Relaxed point defects in Mg6NaLi2Ga3Te12 (Pmn21)

Each is one defect in a periodic cell, named by the atoms that it adds and removes. Nearby atoms may have rearranged, and its site needn't be the most stable one. Unless it was free, the lattice is the bulk crystal's, which may come from another functional.

Te in place of one Na atom (Ga12Li8Mg24Na3Te49, charge +3), loosely relaxed in r2SCAN+rVV10:
96
Lattice="0 7.6835 -7.326 0 7.6835 7.326 27.5288 0 0" pbc="T T T"
Te 13.765 6.095 -4.73
Te 4.638 6.374 -4.677
Te 22.889 6.373 -4.677
Te 9.132 6.604 -4.625
Te 18.396 6.604 -4.626
Te 2.256 10.175 -4.59
Te 25.271 10.175 -4.59
Te 11.163 10.278 -4.583
Te 16.367 10.277 -4.583
Te 6.841 10.2 -4.527
Te 20.688 10.2 -4.527
Te -0.001 6.508 -4.379
Na 13.764 8.976 -3.791
Ga -0.001 9.222 -3.768
Mg 2.437 5.036 -3.714
Mg 25.091 5.036 -3.714
Mg 6.955 5.167 -3.666
Mg 11.354 5.228 -3.666
Mg 16.175 5.229 -3.666
Mg 20.573 5.167 -3.666
Li 4.577 8.903 -3.666
Li 22.951 8.902 -3.666
Ga 9.044 9.059 -3.681
Ga 18.485 9.059 -3.681
Te -0.001 9.212 -1.159
Te 9.145 1.339 -1.055
Te 18.383 1.338 -1.056
Te 9.14 9.04 -1.062
Te 18.39 9.04 -1.062
Te 4.657 1.137 -0.963
Te 22.869 1.138 -0.963
Te -0.002 1.532 -1.03
Te 2.535 5.13 -0.953
Te 24.992 5.128 -0.954
Te 6.91 5.192 -0.872
Te 11.545 5.198 -0.891
Te 15.984 5.199 -0.892
Te 20.618 5.193 -0.872
Te 4.642 8.779 -0.936
Te 22.887 8.777 -0.937
Te 2.753 12.739 -0.897
Te 24.777 12.739 -0.897
Te 6.886 12.839 -0.888
Te 20.642 12.838 -0.888
Te 11.551 12.879 -0.89
Te 15.979 12.878 -0.891
Te 13.765 1.145 -0.755
Te 13.765 8.826 -0.751
Mg 2.437 2.512 -0.053
Mg 25.089 2.511 -0.052
Mg 6.894 2.545 0.011
Mg 11.446 2.528 -0.031
Mg 16.084 2.529 -0.031
Mg 20.632 2.545 0.011
Ga 4.71 6.314 -0.047
Ga 13.765 6.296 -0.012
Ga 22.817 6.312 -0.046
Na -0.001 6.42 0.017
Li 9.235 6.49 -0.033
Li 18.293 6.49 -0.032
Mg 2.392 10.063 -0.017
Mg 25.135 10.063 -0.018
Mg 6.866 10.186 0.028
Mg 11.446 10.211 -0.028
Mg 16.084 10.21 -0.028
Mg 20.663 10.184 0.029
Ga 13.766 13.985 -0.01
Li 9.228 14.148 -0.049
Li 18.302 14.147 -0.049
Ga 4.847 14.126 0.06
Ga 22.681 14.126 0.059
Te 0.001 13.456 0.153
Te 13.765 6.093 2.594
Te 4.619 6.322 2.582
Te 22.907 6.322 2.582
Te 9.136 6.608 2.714
Te 18.393 6.608 2.714
Te 11.161 10.28 2.747
Te 16.368 10.28 2.746
Te 2.206 10.099 2.76
Te 25.321 10.099 2.759
Te 6.837 10.199 2.812
Te 20.692 10.199 2.812
Te -0.001 6.493 3.018
Na 13.765 8.976 3.532
Mg 2.348 5.15 3.593
Mg 25.178 5.15 3.593
Mg 6.934 5.177 3.626
Mg 20.593 5.176 3.627
Li 4.572 8.852 3.602
Li 22.956 8.852 3.603
Mg 11.357 5.224 3.662
Mg 16.172 5.224 3.662
Ga -0.001 9.03 3.678
Ga 9.045 9.062 3.654
Ga 18.484 9.062 3.653

Te in place of one Na atom (Ga12Li8Mg24Na3Te49, charge -1), loosely relaxed in r2SCAN+rVV10:
96
Lattice="0 7.6835 -7.326 0 7.6835 7.326 27.5288 0 0" pbc="T T T"
Te 0.041 6.582 -4.767
Te 13.777 6.136 -4.689
Te 4.61 6.375 -4.727
Te 22.927 6.447 -4.636
Te 9.114 6.598 -4.571
Te 2.199 10.23 -4.562
Te 18.46 6.618 -4.529
Te 6.845 10.207 -4.526
Te 25.426 10.219 -4.523
Te 11.17 10.288 -4.544
Te 16.421 10.297 -4.53
Te 20.74 10.254 -4.454
Mg 25.329 5.202 -3.853
Mg 2.248 5.216 -3.806
Mg 11.356 5.23 -3.656
Ga 0.054 8.944 -3.685
Li 4.495 8.926 -3.71
Na 13.796 9.011 -3.745
Ga 9.03 9.061 -3.661
Mg 6.863 5.185 -3.638
Mg 16.209 5.247 -3.647
Mg 20.698 5.178 -3.578
Li 23.092 8.995 -3.583
Ga 18.56 9.082 -3.617
Te 23.893 12.387 -1.159
Te 0.023 1.306 -1.071
Te 24.843 4.928 -1.096
Te 2.727 4.962 -1.052
Te 0.15 8.673 -1.087
Te 4.611 1.09 -0.957
Te 9.139 1.389 -1.023
Te 18.435 1.439 -1.007
Te 9.153 9.081 -1.029
Te 18.477 9.105 -0.99
Te 22.9 1.165 -0.918
Te 11.565 5.259 -0.866
Te 15.992 5.269 -0.856
Te 4.615 8.802 -0.939
Te 26.668 12.733 -0.901
Te 2.47 12.819 -0.909
Te 6.846 12.854 -0.867
Te 15.934 12.931 -0.881
Te 11.523 12.95 -0.855
Te 6.93 5.211 -0.837
Te 20.609 5.265 -0.792
Te 23.095 8.765 -0.817
Te 20.358 12.929 -0.775
Te 13.78 1.225 -0.689
Te 13.803 8.914 -0.682
Na 0 5.81 -0.211
Mg 2.28 10.143 -0.094
Mg 25.581 10.184 -0.081
Mg 2.326 2.402 -0.025
Mg 25.256 2.403 0.007
Mg 6.801 2.542 -0.012
Mg 11.43 2.598 -0.001
Mg 16.131 2.609 0.012
Ga 4.685 6.342 -0.027
Ga 22.908 6.316 0.007
Ga 13.776 6.376 0.029
Li 9.219 6.533 -0.006
Li 18.324 6.567 0.021
Mg 6.817 10.208 0.006
Mg 11.444 10.284 0
Mg 16.167 10.284 0.008
Mg 20.851 10.253 0.01
Ga 4.631 14.008 -0.026
Ga 13.742 14.055 0.024
Li 9.136 14.193 -0.021
Mg 20.734 2.633 0.058
Ga 22.526 14.184 0.121
Li 18.143 14.301 0.056
Te 13.792 6.13 2.641
Te 23.113 6.216 2.62
Te 4.587 6.339 2.6
Te 0.098 6.684 2.642
Te 2.22 10.237 2.71
Te 25.354 10.201 2.709
Te 9.121 6.6 2.764
Te 18.493 6.626 2.78
Te 6.84 10.209 2.816
Te 20.771 10.214 2.837
Te 11.17 10.283 2.786
Te 16.425 10.307 2.789
Mg 2.232 5.204 3.636
Li 23.089 8.802 3.588
Li 4.484 8.901 3.601
Na 13.806 9.008 3.578
Mg 6.865 5.18 3.661
Mg 11.365 5.229 3.678
Mg 16.239 5.249 3.66
Mg 20.759 5.239 3.748
Ga 0.032 9.127 3.654
Ga 9.029 9.063 3.674
Ga 18.566 9.089 3.683
Mg 25.586 5.171 3.757

Te in place of one Na atom (Ga12Li8Mg24Na3Te49, charge -3), relaxed in r2SCAN+rVV10:
96
Lattice="0 7.6835 -7.326 0 7.6835 7.326 27.5288 0 0" pbc="T T T"
Te 0.009 6.483 -4.947
Te 13.773 6.159 -4.657
Te 4.593 6.436 -4.711
Te 22.927 6.387 -4.742
Te 25.41 10.15 -4.575
Te 2.087 10.202 -4.559
Te 18.437 6.64 -4.457
Te 9.096 6.661 -4.453
Te 20.721 10.249 -4.454
Te 16.41 10.335 -4.486
Te 11.137 10.351 -4.485
Te 6.816 10.284 -4.433
Mg 2.214 5.144 -3.902
Mg 25.324 5.122 -3.944
Ga 0.003 8.781 -3.719
Li 23.073 8.926 -3.652
Na 13.769 9.051 -3.72
Mg 6.798 5.2 -3.581
Mg 16.204 5.241 -3.607
Mg 20.729 5.154 -3.604
Mg 11.336 5.271 -3.603
Li 4.439 8.996 -3.605
Ga 8.983 9.13 -3.557
Ga 18.558 9.104 -3.553
Te 23.535 12.148 -1.365
Te 3.804 12.241 -1.338
Te 0.024 1.278 -1.186
Te 2.763 4.844 -1.163
Te 24.822 4.788 -1.188
Te 0.033 8.365 -1.144
Te 27.41 12.336 -1.098
Te 4.663 1.092 -0.97
Te 22.869 1.055 -0.991
Te 9.127 1.545 -1.01
Te 18.406 1.546 -1.046
Te 23.084 8.64 -0.894
Te 9.049 9.169 -0.933
Te 18.539 9.166 -0.935
Te 11.557 13.015 -0.85
Te 15.953 13.009 -0.865
Te 6.956 5.243 -0.801
Te 20.602 5.205 -0.821
Te 11.565 5.359 -0.807
Te 15.99 5.358 -0.81
Te 4.465 8.727 -0.845
Te 7.378 13.045 -0.668
Te 13.773 1.296 -0.626
Te 13.784 9.013 -0.643
Te 20.054 13.065 -0.648
Mg 25.603 10.247 -0.365
Mg 1.828 10.377 -0.318
Mg 21.044 10.447 -0.152
Na 0.014 5.508 -0.147
Mg 6.581 10.394 -0.082
Mg 2.314 2.343 -0.026
Mg 25.234 2.28 -0.041
Mg 20.774 2.586 0.047
Mg 16.136 2.694 0.048
Ga 22.935 6.219 -0.038
Ga 4.642 6.302 0.004
Mg 16.206 10.344 0.009
Mg 11.373 10.35 0.03
Ga 22.429 14.043 0.011
Ga 5.019 14.064 0.029
Ga 13.759 14.095 0.043
Mg 6.76 2.622 0.065
Mg 11.413 2.695 0.053
Ga 13.778 6.472 0.076
Li 9.167 6.615 0.076
Li 18.407 6.607 0.071
Li 9.47 14.479 0.163
Li 17.985 14.517 0.175
Te 2.172 10.203 2.515
Te 25.329 10.178 2.497
Te 4.354 6.143 2.586
Te 23.17 6.127 2.562
Te 27.5 6.634 2.639
Te 13.782 6.177 2.688
Te 20.794 10.222 2.742
Te 8.957 6.622 2.842
Te 18.626 6.583 2.835
Te 6.757 10.25 2.794
Te 11.131 10.325 2.817
Te 16.425 10.301 2.793
Li 23.118 8.749 3.474
Li 4.4 8.768 3.488
Ga 27.518 9.122 3.514
Na 13.775 9.057 3.622
Ga 18.616 9.076 3.628
Mg 11.277 5.329 3.671
Mg 16.291 5.321 3.659
Ga 8.943 9.111 3.667
Mg 25.617 5.022 4.005
Mg 21.009 5.144 4.023
Mg 6.582 5.218 3.952
Mg 1.765 5.049 4.083

Te in place of one Na atom (Ga12Li8Mg24Na3Te49, charge +2, atomic moments summing to 0.6 μB), loosely relaxed in r2SCAN+rVV10:
96
Lattice="0 7.6835 -7.326 0 7.6835 7.326 27.5288 0 0" pbc="T T T"
Te 13.764 6.11 -4.728
Te 4.639 6.377 -4.676
Te 22.889 6.376 -4.677
Te 9.131 6.592 -4.62
Te 18.397 6.592 -4.62
Te 2.253 10.177 -4.592
Te 25.275 10.177 -4.592
Te 11.153 10.279 -4.588
Te 16.376 10.279 -4.589
Te 6.845 10.196 -4.526
Te 20.684 10.195 -4.526
Te 0 6.505 -4.358
Na 13.764 8.978 -3.796
Ga 0 9.21 -3.77
Mg 2.441 5.039 -3.71
Mg 25.087 5.038 -3.709
Mg 6.96 5.158 -3.668
Mg 11.364 5.215 -3.673
Mg 16.164 5.215 -3.673
Mg 20.569 5.158 -3.668
Li 4.582 8.908 -3.669
Li 22.947 8.907 -3.668
Ga 9.052 9.043 -3.684
Ga 18.476 9.043 -3.684
Te 0 9.223 -1.158
Te 9.148 1.339 -1.055
Te 18.379 1.339 -1.055
Te 9.143 9.041 -1.062
Te 18.385 9.041 -1.062
Te 4.659 1.143 -0.958
Te 22.868 1.142 -0.958
Te 0 1.449 -1.003
Te 2.537 5.126 -0.947
Te 24.991 5.125 -0.947
Te 6.91 5.191 -0.871
Te 11.552 5.205 -0.896
Te 15.976 5.205 -0.896
Te 20.619 5.191 -0.871
Te 4.647 8.78 -0.935
Te 22.882 8.779 -0.934
Te 2.753 12.739 -0.903
Te 24.776 12.739 -0.904
Te 6.887 12.842 -0.885
Te 20.642 12.84 -0.885
Te 11.559 12.885 -0.896
Te 15.969 12.886 -0.895
Te 13.764 1.162 -0.752
Te 13.764 8.842 -0.75
Mg 2.428 2.501 -0.056
Mg 25.1 2.5 -0.056
Li 9.239 14.157 -0.051
Li 18.29 14.156 -0.051
Mg 6.907 2.548 0.013
Mg 11.447 2.545 -0.037
Mg 16.082 2.545 -0.038
Mg 20.62 2.548 0.012
Ga 4.716 6.316 -0.043
Ga 13.764 6.318 -0.011
Ga 22.812 6.314 -0.043
Na 0 6.426 0.009
Li 9.243 6.499 -0.036
Li 18.285 6.499 -0.036
Mg 2.399 10.07 -0.019
Mg 25.129 10.07 -0.019
Mg 6.879 10.19 0.029
Mg 11.447 10.228 -0.035
Mg 16.081 10.228 -0.035
Mg 20.65 10.189 0.03
Ga 13.764 14.008 -0.008
Ga 4.848 14.129 0.058
Ga 22.68 14.128 0.057
Te 0 13.447 0.156
Te 13.764 6.106 2.595
Te 4.618 6.323 2.587
Te 22.909 6.323 2.587
Te 9.134 6.597 2.719
Te 18.394 6.596 2.719
Te 11.151 10.281 2.741
Te 16.378 10.281 2.74
Te 2.203 10.1 2.763
Te 25.325 10.1 2.763
Te 6.839 10.196 2.813
Te 20.689 10.196 2.813
Te 0 6.498 3.012
Na 13.764 8.977 3.528
Mg 2.346 5.153 3.594
Mg 6.94 5.167 3.625
Mg 20.588 5.166 3.626
Mg 25.181 5.153 3.593
Li 4.579 8.853 3.604
Li 22.949 8.853 3.604
Mg 11.366 5.211 3.655
Mg 16.161 5.21 3.655
Ga 0 9.026 3.696
Ga 9.052 9.047 3.651
Ga 18.476 9.046 3.651

Te in place of one Na atom (Ga12Li8Mg24Na3Te49, charge -2, atomic moments summing to 0.6 μB), loosely relaxed in r2SCAN+rVV10:
96
Lattice="0 7.6835 -7.326 0 7.6835 7.326 27.5288 0 0" pbc="T T T"
Te 0.005 6.507 -4.948
Te 13.77 6.16 -4.665
Te 22.924 6.446 -4.683
Te 4.633 6.463 -4.671
Te 2.122 10.193 -4.576
Te 25.417 10.19 -4.585
Te 9.09 6.624 -4.518
Te 18.454 6.62 -4.515
Te 20.722 10.248 -4.468
Te 6.815 10.256 -4.472
Te 11.134 10.318 -4.505
Te 16.401 10.315 -4.509
Mg 2.239 5.205 -3.917
Mg 25.316 5.189 -3.908
Ga 0.001 8.821 -3.749
Na 13.767 9.03 -3.713
Mg 6.828 5.198 -3.578
Mg 20.717 5.185 -3.587
Mg 11.345 5.269 -3.622
Mg 16.195 5.265 -3.624
Li 4.45 9.003 -3.596
Li 23.092 9.001 -3.599
Ga 8.988 9.091 -3.61
Ga 18.546 9.088 -3.611
Te 2.751 4.892 -1.152
Te 24.779 4.866 -1.154
Te 0.007 8.34 -1.171
Te 0.015 1.252 -1.106
Te 27.432 12.322 -1.128
Te 24.212 12.435 -1.131
Te 4.675 1.136 -0.962
Te 22.876 1.104 -0.971
Te 9.116 1.47 -0.998
Te 18.42 1.461 -1
Te 9.083 9.1 -0.981
Te 18.451 9.096 -0.981
Te 3.056 12.625 -0.987
Te 15.988 12.975 -0.85
Te 6.912 5.287 -0.791
Te 11.556 5.302 -0.826
Te 15.974 5.304 -0.83
Te 20.604 5.251 -0.8
Te 4.438 8.83 -0.829
Te 23.081 8.779 -0.835
Te 7.133 12.895 -0.815
Te 20.367 12.908 -0.789
Te 11.532 12.985 -0.845
Te 13.77 1.259 -0.653
Te 13.764 8.962 -0.642
Na -0.003 5.462 -0.157
Mg 25.641 10.14 -0.179
Mg 1.881 10.167 -0.198
Mg 25.215 2.334 -0.045
Mg 2.335 2.353 -0.039
Mg 6.787 2.639 0.038
Mg 11.42 2.637 0.035
Mg 16.121 2.638 0.031
Mg 20.756 2.61 0.039
Ga 22.906 6.322 -0.007
Ga 4.607 6.36 0
Li 9.203 6.566 0.029
Li 18.332 6.557 0.031
Mg 20.84 10.249 -0.01
Mg 6.7 10.253 0
Mg 11.373 10.323 0.018
Mg 16.157 10.315 0.018
Ga 4.926 14.097 0.041
Ga 13.764 14.068 0.035
Ga 22.603 14.079 0.043
Ga 13.765 6.42 0.068
Li 9.283 14.312 0.058
Li 18.213 14.316 0.068
Te 4.424 6.211 2.619
Te 23.123 6.179 2.605
Te 0.019 6.699 2.588
Te 2.173 10.217 2.616
Te 25.35 10.201 2.628
Te 13.767 6.151 2.681
Te 9.058 6.65 2.786
Te 18.49 6.634 2.791
Te 6.781 10.231 2.832
Te 20.76 10.216 2.824
Te 11.133 10.327 2.805
Te 16.405 10.32 2.805
Li 23.105 8.785 3.536
Li 4.423 8.818 3.553
Na 13.767 9.038 3.607
Ga 0.006 9.144 3.623
Mg 6.782 5.243 3.725
Mg 20.772 5.23 3.749
Mg 11.304 5.274 3.693
Mg 16.232 5.272 3.687
Ga 8.981 9.114 3.693
Ga 18.557 9.102 3.689
Mg 1.958 5.121 3.793
Mg 25.611 5.121 3.793

Te in place of one Li atom (Ga12Li7Mg24Na4Te49, charge +1), loosely relaxed in r2SCAN+rVV10:
96
Lattice="0 7.6835 -7.326 0 7.6835 7.326 27.5288 0 0" pbc="T T T"
Te 13.795 6.101 -4.719
Te 4.513 6.339 -4.745
Te 22.905 6.341 -4.731
Te 18.425 6.599 -4.598
Te 2.171 10.142 -4.565
Te 25.306 10.15 -4.574
Te 16.411 10.286 -4.572
Te 6.831 10.161 -4.503
Te 11.193 10.237 -4.494
Te 20.708 10.197 -4.529
Te 27.485 6.498 -4.409
Te 9.106 6.531 -4.343
Na 13.859 8.955 -3.771
Mg 2.252 5.096 -3.702
Mg 6.696 5.066 -3.701
Mg 25.164 5.114 -3.696
Mg 16.227 5.202 -3.677
Mg 20.64 5.167 -3.655
Li 4.466 8.86 -3.704
Li 23 8.87 -3.707
Ga 18.533 9.045 -3.672
Ga 27.491 9.018 -3.673
Mg 11.465 5.13 -3.585
Ga 9.031 9.11 -3.6
Te 9.105 1.733 -1.172
Te 18.409 1.362 -1.054
Te 27.485 1.608 -1.1
Te 18.399 9.031 -1.052
Te 27.486 9.216 -1.071
Te 4.548 1.066 -0.958
Te 22.877 1.085 -0.96
Te 4.581 8.771 -0.96
Te 22.871 8.781 -0.958
Te 9.083 9.036 -0.994
Te 11.919 12.786 -1.011
Te 2.584 5.077 -0.93
Te 24.871 5.083 -0.927
Te 6.887 5.164 -0.903
Te 16.011 5.243 -0.898
Te 20.594 5.173 -0.864
Te 2.458 12.77 -0.937
Te 20.615 12.85 -0.872
Te 24.906 12.771 -0.94
Te 16.158 12.883 -0.882
Te 13.855 1.174 -0.764
Te 11.604 5.162 -0.816
Te 6.824 12.907 -0.811
Te 13.779 8.87 -0.732
Na 27.48 6.361 -0.164
Mg 6.734 10.261 -0.068
Ga 4.582 13.955 -0.054
Na 27.432 14.151 -0.112
Mg 2.336 2.472 -0.014
Mg 6.653 2.535 0.033
Mg 20.701 2.531 0
Mg 25.084 2.476 -0.023
Mg 16.175 2.603 -0.018
Ga 4.674 6.325 -0.036
Ga 13.819 6.337 -0.005
Ga 22.781 6.34 -0.019
Li 9.211 6.439 -0.036
Li 18.343 6.509 -0.034
Mg 11.421 10.143 -0.027
Mg 2.332 10.151 -0.035
Mg 16.144 10.226 0.002
Mg 20.687 10.211 0.003
Mg 25.096 10.161 -0.034
Ga 22.804 14.006 -0.028
Ga 14.037 14.054 0.022
Li 18.425 14.224 -0.006
Mg 11.544 2.464 0.068
Te 10.072 14.674 0.22
Te 13.809 6.098 2.603
Te 4.571 6.278 2.587
Te 22.906 6.344 2.601
Te 18.435 6.604 2.711
Te 2.182 10.136 2.745
Te 6.749 10.129 2.74
Te 11.145 10.248 2.723
Te 25.295 10.156 2.742
Te 9.045 6.536 2.766
Te 20.702 10.205 2.798
Te 16.39 10.268 2.77
Te 27.486 6.517 2.876
Mg 11.363 5.239 3.504
Ga 8.971 9.03 3.493
Na 13.798 8.956 3.5
Mg 2.244 5.114 3.607
Mg 25.18 5.121 3.614
Mg 16.245 5.214 3.649
Li 4.442 8.806 3.615
Li 22.994 8.874 3.618
Ga 27.489 9.032 3.624
Mg 20.64 5.162 3.662
Ga 18.531 9.045 3.651
Mg 6.791 5.128 3.758

Te in place of one Li atom (Ga12Li7Mg24Na4Te49, charge +3), relaxed in r2SCAN+rVV10:
96
Lattice="0 7.6835 -7.326 0 7.6835 7.326 27.5288 0 0" pbc="T T T"
Te 13.749 6.208 -4.697
Te 22.902 6.345 -4.734
Te 18.421 6.588 -4.645
Te 27.479 6.566 -4.574
Te 2.216 10.144 -4.593
Te 11.159 10.143 -4.571
Te 20.715 10.198 -4.551
Te 25.308 10.177 -4.608
Te 16.414 10.273 -4.62
Te 4.468 6.418 -4.534
Te 6.799 10.18 -4.429
Te 9.003 6.457 -4.257
Mg 25.177 5.142 -3.74
Mg 16.219 5.225 -3.721
Mg 20.633 5.155 -3.685
Li 22.998 8.87 -3.722
Ga 18.54 9.036 -3.717
Na 13.88 9.058 -3.673
Ga 27.485 9.065 -3.744
Mg 6.652 5.028 -3.597
Mg 11.475 5.145 -3.606
Mg 2.101 5.162 -3.628
Li 4.449 8.968 -3.614
Ga 9.011 9.084 -3.622
Te 18.394 1.332 -1.074
Te 9.065 1.557 -1.124
Te 18.401 9.047 -1.093
Te 0.046 9.558 -1.147
Te 3.409 12.446 -1.129
Te 22.884 1.113 -0.98
Te 27.506 1.314 -0.999
Te 25.009 5.092 -0.959
Te 22.927 8.75 -0.972
Te 9.105 9.076 -1.008
Te 11.781 12.746 -1.007
Te 4.495 1.255 -0.921
Te 2.438 5.234 -0.865
Te 15.98 5.228 -0.939
Te 20.642 5.171 -0.891
Te 4.659 8.705 -0.921
Te 20.639 12.845 -0.902
Te 24.915 12.805 -0.883
Te 15.934 12.863 -0.925
Te 13.768 1.205 -0.834
Te 6.914 5.141 -0.839
Te 11.51 5.241 -0.846
Te 6.702 12.988 -0.782
Te 13.793 8.841 -0.663
Na 0.213 13.686 -0.364
Mg 25.123 2.459 -0.071
Mg 16.162 2.583 -0.061
Ga 22.854 6.292 -0.054
Li 18.363 6.512 -0.071
Li 18.362 14.158 -0.075
Mg 20.686 2.528 -0.02
Mg 2.168 2.617 -0.025
Mg 11.536 2.591 -0.007
Ga 4.672 6.264 -0.038
Ga 13.812 6.294 -0.007
Li 9.187 6.508 -0.007
Na 27.361 6.716 -0.048
Mg 11.466 10.091 0.027
Mg 6.788 10.184 0.016
Mg 16.178 10.224 0.023
Mg 20.716 10.195 -0.04
Mg 25.069 10.193 -0.008
Ga 22.79 14.05 -0.024
Mg 6.689 2.566 0.123
Mg 2.434 9.995 0.116
Ga 13.915 14.14 0.056
Te 9.483 14.238 0.061
Ga 4.505 14.348 0.251
Te 13.786 5.98 2.586
Te 4.611 6.333 2.572
Te 22.941 6.335 2.57
Te 18.434 6.611 2.685
Te 9.093 6.565 2.772
Te 6.737 10.126 2.788
Te 25.346 10.147 2.773
Te 2.185 10.192 2.85
Te 11.171 10.241 2.78
Te 20.702 10.199 2.759
Te 16.381 10.281 2.775
Te 0.002 6.482 3
Na 13.851 8.855 3.418
Mg 2.312 5.105 3.486
Mg 11.361 5.138 3.478
Ga 8.995 9.057 3.509
Mg 6.851 5.189 3.636
Mg 16.278 5.191 3.609
Mg 20.654 5.168 3.63
Li 4.421 8.822 3.628
Li 22.983 8.865 3.594
Ga 18.539 9.05 3.635
Mg 25.143 5.099 3.68
Ga 27.488 9.013 3.721

Te in place of one Li atom (Ga12Li7Mg24Na4Te49, charge -1), loosely relaxed in r2SCAN+rVV10:
96
Lattice="0 7.6835 -7.326 0 7.6835 7.326 27.5288 0 0" pbc="T T T"
Te 9.066 6.619 -4.803
Te 4.595 6.364 -4.711
Te 22.902 6.35 -4.687
Te 13.771 6.345 -4.642
Te 2.175 10.167 -4.559
Te 11.049 10.28 -4.6
Te 18.368 6.615 -4.523
Te 6.819 10.223 -4.544
Te 20.639 10.215 -4.483
Te 25.291 10.17 -4.53
Te 16.332 10.335 -4.518
Te 27.515 6.519 -4.371
Mg 11.285 5.288 -3.811
Mg 2.34 5.138 -3.675
Mg 25.19 5.139 -3.666
Mg 6.95 5.212 -3.723
Li 4.542 8.917 -3.709
Li 22.951 8.901 -3.67
Ga 8.977 8.957 -3.701
Ga 27.512 9.051 -3.652
Mg 16.089 5.227 -3.631
Mg 20.591 5.201 -3.626
Ga 18.424 9.077 -3.618
Na 13.669 9.205 -3.574
Te 12.832 12.401 -1.187
Te 9.118 1.237 -1.092
Te 9.03 8.743 -1.085
Te 18.343 1.457 -1.016
Te 27.508 1.61 -1.043
Te 11.596 5.115 -1.026
Te 18.304 9.1 -0.992
Te 27.502 9.282 -1.043
Te 4.628 1.1 -0.948
Te 22.868 1.148 -0.899
Te 2.578 5.112 -0.898
Te 6.859 5.096 -0.92
Te 24.911 5.142 -0.883
Te 16.024 5.276 -0.86
Te 4.621 8.78 -0.945
Te 22.852 8.837 -0.898
Te 2.592 12.773 -0.909
Te 6.861 12.836 -0.913
Te 10.075 12.793 -0.92
Te 24.968 12.834 -0.878
Te 20.673 12.886 -0.855
Te 13.78 1.231 -0.822
Te 20.602 5.233 -0.821
Te 16.369 13.006 -0.759
Te 13.628 8.803 -0.555
Mg 11.348 2.502 -0.058
Li 9.24 6.247 -0.123
Na 0.002 6.427 -0.097
Mg 6.893 10.176 -0.052
Mg 11.115 10.259 -0.063
Na 0.051 14.126 -0.089
Mg 2.42 2.492 -0.021
Mg 6.905 2.465 -0.014
Mg 25.111 2.518 0.01
Mg 20.643 2.578 0.04
Mg 16.03 2.651 0.013
Ga 4.735 6.325 -0.03
Ga 13.734 6.271 0.004
Ga 22.796 6.378 0.019
Li 18.296 6.561 0.014
Mg 2.41 10.158 -0.008
Mg 20.609 10.241 0.037
Mg 25.106 10.204 0.005
Mg 15.963 10.307 0
Ga 4.715 14.023 -0.008
Ga 22.841 14.049 0.007
Ga 14.152 14.201 0.123
Li 18.575 14.346 0.078
Te 13.621 5.86 2.576
Te 4.612 6.341 2.595
Te 22.887 6.355 2.649
Te 9.052 6.709 2.562
Te 6.815 10.25 2.75
Te 11.154 10.318 2.72
Te 18.336 6.634 2.771
Te 2.19 10.162 2.779
Te 20.625 10.229 2.836
Te 25.293 10.163 2.792
Te 16.26 10.282 2.798
Te 27.519 6.522 2.952
Na 13.654 8.769 3.38
Mg 2.345 5.139 3.639
Mg 6.956 5.198 3.616
Li 4.567 8.89 3.612
Ga 9.015 9.132 3.647
Mg 25.188 5.147 3.661
Mg 11.05 5.186 3.739
Mg 20.56 5.201 3.665
Li 22.939 8.909 3.654
Ga 18.408 9.093 3.679
Ga 27.516 9.053 3.674
Mg 16.082 5.274 3.763

Te in place of one Li atom (Ga12Li7Mg24Na4Te49, charge -3), loosely relaxed in r2SCAN+rVV10:
96
Lattice="0 7.6835 -7.326 0 7.6835 7.326 27.5288 0 0" pbc="T T T"
Te 13.762 6.275 -4.758
Te 9.053 6.519 -4.819
Te 4.535 6.343 -4.748
Te 22.877 6.389 -4.664
Te 6.844 10.181 -4.551
Te 11.078 10.16 -4.65
Te 2.159 10.173 -4.542
Te 25.288 10.215 -4.493
Te 16.356 10.356 -4.516
Te 18.39 6.651 -4.428
Te 20.628 10.271 -4.438
Te 27.503 6.519 -4.328
Mg 11.294 5.16 -3.902
Mg 6.878 5.167 -3.774
Mg 16.054 5.213 -3.652
Mg 25.161 5.18 -3.654
Li 4.564 8.861 -3.683
Ga 8.998 8.86 -3.723
Mg 2.369 5.15 -3.618
Mg 20.58 5.201 -3.569
Li 22.933 8.948 -3.646
Na 13.708 9.108 -3.565
Ga 27.511 9.055 -3.614
Ga 18.407 9.108 -3.54
Te 13.561 11.997 -1.386
Te 9.065 1.213 -1.142
Te 27.479 1.845 -1.086
Te 11.545 4.94 -1.098
Te 9.065 8.687 -1.108
Te 4.53 1.085 -0.952
Te 18.379 1.635 -1.048
Te 27.452 9.15 -1.001
Te 10.159 12.739 -0.952
Te 13.813 1.078 -0.911
Te 22.847 1.193 -0.862
Te 6.811 5.072 -0.948
Te 15.98 5.198 -0.884
Te 24.798 5.183 -0.878
Te 4.648 8.859 -0.898
Te 22.817 8.949 -0.867
Te 18.208 9.178 -0.929
Te 2.236 12.771 -0.94
Te 25.059 12.925 -0.859
Te 2.583 5.197 -0.842
Te 20.544 5.355 -0.76
Te 7.002 12.986 -0.82
Te 20.697 12.97 -0.838
Te 13.646 8.625 -0.555
Te 16.826 13.249 -0.566
Mg 11.226 10.298 -0.251
Li 9.231 6.168 -0.152
Ga 4.593 13.844 -0.154
Mg 11.364 2.327 -0.108
Na 27.469 6.3 -0.095
Mg 2.353 10.18 -0.053
Mg 7.018 10.288 -0.121
Mg 15.8 10.577 -0.15
Mg 6.829 2.415 -0.045
Mg 2.452 2.56 -0.013
Mg 15.965 2.588 0.012
Mg 25.063 2.578 0.048
Ga 13.64 6.12 -0.031
Ga 4.773 6.384 0.017
Mg 25.129 10.276 -0.013
Ga 14.363 14.037 0.014
Ga 22.883 14.068 0.016
Na 0.002 14.43 -0.004
Mg 20.649 2.698 0.084
Ga 22.74 6.492 0.058
Li 18.136 6.615 0.083
Mg 20.525 10.322 0.051
Li 18.877 14.676 0.244
Te 13.604 5.724 2.539
Te 9.119 6.595 2.55
Te 11.175 10.205 2.607
Te 4.657 6.284 2.655
Te 22.848 6.399 2.69
Te 6.844 10.19 2.693
Te 16.237 10.309 2.704
Te 2.186 10.19 2.756
Te 20.606 10.241 2.842
Te 25.253 10.215 2.777
Te 18.162 6.603 2.855
Te 27.483 6.601 2.921
Na 13.692 8.666 3.239
Mg 2.305 5.167 3.634
Li 4.585 8.876 3.621
Ga 9.044 9.038 3.583
Ga 18.345 9.096 3.641
Ga 27.504 9.131 3.639
Mg 7.06 5.134 3.721
Mg 25.187 5.21 3.674
Mg 20.464 5.274 3.668
Li 22.921 8.956 3.687
Mg 11.122 5.035 3.835
Mg 15.866 5.144 4.135
